Relaxed surfaces of BaO2 (I4/mmm)

Miller indices refer to the conventional cell with roughly a = 3.8 Å, c = 6.8 Å. A slab's termination, or an adsorbate's site, needn't be the most stable one. Unless it was free, the lattice is the bulk crystal's, which may come from another functional.

A (110) slab (6 Ba and 12 O atoms), relaxed in r2SCAN:
18
Lattice="4.3607 0 0 -1.0314 4.237 0 0 0 29.2713" pbc="T T F"
Ba 0 0 7.957
O 2.248 1.66 7.955
O 1.081 2.577 7.955
O 3.779 0.457 10.577
Ba 1.665 2.118 10.588
O -0.45 3.78 10.577
Ba 0 0 13.288
O 2.247 1.661 13.296
O 1.083 2.576 13.296
O 3.779 0.457 15.975
Ba 1.665 2.118 15.983
O -0.449 3.78 15.975
Ba 0 0 18.684
O 2.247 1.661 18.694
O 1.083 2.576 18.694
O 3.777 0.459 21.316
Ba 1.665 2.118 21.314
O -0.448 3.778 21.316

A (111) slab (10 Ba and 20 O atoms), relaxed in r2SCAN:
30
Lattice="5.3885 0 0 -2.6943 7.3679 0 0 0 27.6258" pbc="T T F"
O 0 2.614 7.97
Ba 2.694 3.44 8.24
O 0 3.996 8.52
O 2.694 5.738 9.171
Ba 0 6.357 9.505
O 2.694 7.005 9.915
O 2.694 1.549 10.212
Ba 0 2.173 10.577
O 2.694 2.889 10.843
O 0 4.731 11.68
Ba 2.694 5.382 11.983
O 0 6.11 12.227
O 0 0.555 12.92
Ba 2.694 1.243 13.159
O 0 1.942 13.434
O 2.694 3.691 14.191
Ba 0 4.39 14.466
O 2.694 5.078 14.706
O 0 6.891 15.399
Ba 0 0.252 15.643
O 2.694 0.902 15.945
O 0 2.744 16.783
Ba 2.694 3.46 17.048
O 0 4.085 17.414
O 2.694 5.996 17.711
Ba 0 6.644 18.121
O 2.694 7.263 18.454
O 2.694 1.637 19.106
Ba 0 2.193 19.386
O 2.694 3.019 19.655
